Relaxed surfaces of SrNi4O8 (R-3m)

Miller indices refer to the conventional cell with roughly a = 5.7 Å, c = 17.9 Å. A slab's termination, or an adsorbate's site, needn't be the most stable one. Unless it was free, the lattice is the bulk crystal's, which may come from another functional.

A (01-12) slab (24 Ni, 48 O and 6 Sr atoms), relaxed in r2SCAN with the first 26 atoms held:
78
Lattice="6.794 0 0 0.0023 11.3242 0 0 0 26.6867" pbc="T T F"
O 6.745 1.339 11.999
O 6.746 4.328 11.998
O 6.746 7.001 11.999
O 6.748 9.991 11.998
Sr 2.072 0.003 12.282
Ni 5.469 0.003 12.282
Ni 5.47 2.834 12.282
Sr 2.073 5.665 12.282
Ni 5.47 5.665 12.282
Ni 5.471 8.496 12.282
O 4.193 1.34 12.566
O 4.194 4.329 12.566
O 4.194 7.002 12.566
O 4.195 9.991 12.566
O 5.52 0.004 14.175
O 5.521 5.666 14.175
O 5.499 2.834 14.268
O 5.501 8.496 14.268
Ni 4.289 1.419 14.432
Ni 4.29 4.25 14.432
Ni 4.29 7.081 14.432
Ni 4.291 9.912 14.432
O 3.079 0.004 14.595
O 3.08 5.666 14.595
O 3.059 2.835 14.688
O 3.06 8.497 14.688
O 2.296 1.439 7.677
O 2.3 4.227 7.69
O 2.297 7.101 7.677
O 2.301 9.889 7.69
Ni 1.165 0.002 8.012
Ni 1.137 2.832 8.025
Ni 1.166 5.664 8.012
Ni 1.138 8.494 8.025
Sr 4.272 2.83 8.149
Sr 4.273 8.492 8.149
O 6.668 1.425 8.247
O 6.672 4.241 8.248
O 6.669 7.087 8.247
O 6.673 9.903 8.248
O 1.11 0.001 9.996
O 1.102 2.833 10.025
O 1.111 5.664 9.996
O 1.103 8.495 10.025
Ni 6.687 1.412 10.138
Ni 6.688 4.254 10.137
Ni 6.688 7.074 10.138
Ni 6.689 9.916 10.137
O 5.472 2.834 10.269
O 5.473 8.496 10.269
O 5.437 0.002 10.374
O 5.438 5.664 10.374
O 4.346 1.477 16.291
O 4.346 4.193 16.291
O 4.347 7.139 16.291
O 4.347 9.856 16.291
Ni 3.044 0.004 16.502
Ni 3.071 2.836 16.534
Ni 3.045 5.666 16.502
Ni 3.073 8.498 16.534
O 1.797 1.51 16.701
O 1.797 4.161 16.698
O 1.798 7.172 16.701
O 1.798 9.823 16.698
Sr 6.4 2.837 16.852
Sr 6.401 8.499 16.852
O 3.139 0.004 18.322
O 3.14 5.666 18.322
O 3.164 2.836 18.374
O 3.165 8.498 18.374
Ni 1.941 1.412 18.646
Ni 1.942 4.259 18.648
Ni 1.942 7.074 18.646
Ni 1.943 9.921 18.648
O 0.869 0.006 19.014
O 0.843 2.836 19.018
O 0.87 5.668 19.014
O 0.844 8.498 19.018

A (01-15) slab (16 Ni, 32 O and 4 Sr atoms, net moment 0.2 μB), relaxed in r2SCAN with the first 22 atoms held:
52
Lattice="5.6632 0 0 2.8316 10.1096 0 0 0 26.1599" pbc="T T F"
Ni 2.832 1.296 10.873
Ni 5.663 1.296 10.873
O 1.337 2.572 11.158
O 4.326 2.572 11.158
O 5.663 8.202 12.027
O 2.832 8.26 11.951
Sr 5.663 4.37 12.317
Ni 4.247 9.425 12.317
Ni 7.079 9.425 12.317
O 5.663 0.538 12.608
O 2.832 0.48 12.684
O 4.326 6.168 13.476
O 7 6.168 13.476
Ni 2.832 7.444 13.761
Ni 5.663 7.444 13.761
O 4.326 8.719 14.046
O 7 8.719 14.046
O 5.663 4.298 14.839
O 2.832 4.24 14.915
Sr 2.832 0.408 15.205
Ni 4.247 5.462 15.205
Ni 7.079 5.462 15.205
O 1.41 4.149 7.808
O 4.253 4.149 7.808
Ni 2.832 5.346 8.103
Ni 5.663 5.389 8.111
O 4.223 6.543 8.284
O 7.103 6.543 8.284
O 2.832 2.098 9.187
O 5.663 2.077 9.158
Sr 2.832 8.198 9.383
Ni 1.415 3.312 9.457
Ni 4.248 3.312 9.457
O 2.832 4.442 9.895
O 5.663 4.467 9.865
O 1.348 0.027 10.584
O 4.315 0.027 10.584
O 5.663 6.702 15.508
O 2.832 6.638 15.564
O 1.501 2.28 16.138
O 4.162 2.28 16.138
Ni 5.663 3.415 16.558
Ni 2.832 3.455 16.603
O 1.476 4.759 16.956
O 4.187 4.759 16.956
O 2.832 0.221 17.747
Sr 2.832 6.547 17.842
O 5.663 0.206 17.875
Ni 1.406 1.386 17.956
Ni 4.257 1.386 17.956
O 5.663 2.614 18.202
O 2.832 2.628 18.252

A (01-18) slab (48 Ni, 96 O and 12 Sr atoms), relaxed in r2SCAN:
156
Lattice="11.3242 0 0 5.6628 14.3707 0 0 0 27.593" pbc="T T F"
O 7.042 11.83 8.341
O 9.823 11.821 8.344
O 12.704 11.83 8.341
O 15.485 11.821 8.344
Ni 5.601 10.729 8.83
Ni 8.424 10.656 8.821
Ni 11.263 10.729 8.83
Ni 14.086 10.656 8.821
Sr 5.387 4.874 9.004
Sr 11.049 4.874 9.004
O 4.212 6.836 8.981
O 9.874 6.836 8.981
Ni 5.517 8.036 8.964
Ni 11.179 8.036 8.964
O 6.71 6.81 9.052
O 12.372 6.81 9.052
O 4.288 9.48 9.133
O 9.95 9.48 9.133
O 6.922 9.502 9.177
O 12.584 9.502 9.177
O 8.446 14.035 9.272
O 14.108 14.035 9.272
O 5.594 14.056 9.252
O 11.256 14.056 9.252
Ni 7.029 12.943 9.81
Ni 9.845 12.936 9.826
Ni 12.691 12.943 9.81
Ni 15.507 12.936 9.826
O 4.161 1.931 10.206
O 9.823 1.931 10.206
O 1.189 2.04 10.165
O 6.851 2.04 10.165
O 5.613 11.886 10.439
O 8.43 11.882 10.447
O 11.276 11.886 10.439
O 14.092 11.882 10.447
Sr 8.36 7.852 10.561
Sr 14.022 7.852 10.561
Ni 2.735 0.806 10.736
Ni 5.568 0.823 10.734
Ni 8.397 0.806 10.736
Ni 11.23 0.823 10.734
O 5.521 4.086 11.243
O 11.183 4.086 11.243
O 2.714 4.152 11.221
O 8.376 4.152 11.221
O 6.97 14.096 11.31
O 12.633 14.096 11.31
O 9.944 14.005 11.36
O 15.606 14.005 11.36
Ni 1.285 3.015 11.734
Ni 6.947 3.015 11.734
Ni 4.114 2.998 11.754
Ni 9.776 2.998 11.754
O 2.689 1.893 12.261
O 5.545 1.888 12.281
O 8.351 1.893 12.261
O 11.207 1.888 12.281
O 4.055 6.397 12.267
O 7.041 6.398 12.268
O 9.717 6.397 12.267
O 12.703 6.398 12.268
Ni 2.714 5.225 12.797
Ni 8.376 5.225 12.797
Sr 5.635 12.478 12.833
Sr 11.297 12.478 12.833
Ni 5.542 5.226 12.856
Ni 11.204 5.226 12.856
O 8.393 8.51 13.167
O 14.055 8.51 13.167
O 4.032 3.997 13.327
O 7.043 4.013 13.324
O 9.694 3.997 13.327
O 12.705 4.013 13.324
O 5.563 8.6 13.263
O 11.226 8.6 13.263
Ni 4.144 7.46 13.797
Ni 6.975 7.46 13.797
Ni 9.806 7.46 13.797
Ni 12.637 7.46 13.797
O 2.724 6.32 14.332
O 8.387 6.32 14.332
O 6.907 10.906 14.271
O 9.918 10.923 14.268
O 12.569 10.906 14.271
O 15.58 10.923 14.268
O 5.557 6.41 14.428
O 11.219 6.41 14.428
Ni 8.408 9.694 14.739
Ni 14.071 9.694 14.739
Sr 2.653 2.441 14.761
Sr 8.315 2.441 14.761
Ni 5.574 9.694 14.798
Ni 11.236 9.694 14.798
O 4.233 8.522 15.328
O 6.909 8.521 15.327
O 9.895 8.522 15.328
O 12.571 8.521 15.327
O 5.599 13.027 15.333
O 8.405 13.031 15.313
O 11.261 13.027 15.333
O 14.067 13.031 15.313
Ni 9.837 11.921 15.84
Ni 15.499 11.921 15.84
Ni 7.003 11.904 15.86
Ni 12.665 11.904 15.86
O 4.007 0.915 16.234
O 9.669 0.915 16.234
O 1.318 0.823 16.285
O 6.98 0.823 16.285
O 5.575 10.767 16.374
O 8.43 10.834 16.352
O 11.237 10.767 16.374
O 14.092 10.834 16.352
Ni 8.383 14.097 16.86
Ni 11.216 14.114 16.859
Ni 14.045 14.097 16.86
Ni 16.878 14.114 16.859
Sr 5.593 7.067 17.034
Sr 11.255 7.067 17.034
O 5.522 3.037 17.148
O 11.184 3.037 17.148
O 2.676 3.034 17.156
O 8.338 3.034 17.156
O 7.099 12.88 17.429
O 12.761 12.88 17.429
O 9.79 12.989 17.388
O 15.452 12.989 17.388
Ni 1.26 1.977 17.785
Ni 4.106 1.983 17.768
Ni 6.923 1.977 17.785
Ni 9.769 1.983 17.768
O 2.695 0.864 18.343
O 5.505 0.885 18.323
O 8.357 0.864 18.343
O 11.167 0.885 18.323
O 7.03 5.418 18.419
O 12.692 5.418 18.419
O 4.001 5.44 18.462
O 9.663 5.44 18.462
O 7.243 8.11 18.542
O 12.905 8.11 18.542
Ni 2.773 6.884 18.631
Ni 8.436 6.884 18.631
O 4.079 8.082 18.614
O 9.741 8.082 18.614
Sr 8.567 10.046 18.591
Sr 14.229 10.046 18.591
Ni 2.688 4.19 18.765
Ni 8.35 4.19 18.765
Ni 5.527 4.263 18.774
Ni 11.189 4.263 18.774
O 1.247 3.089 19.253
O 4.129 3.098 19.25
O 6.909 3.089 19.253
O 9.791 3.098 19.25
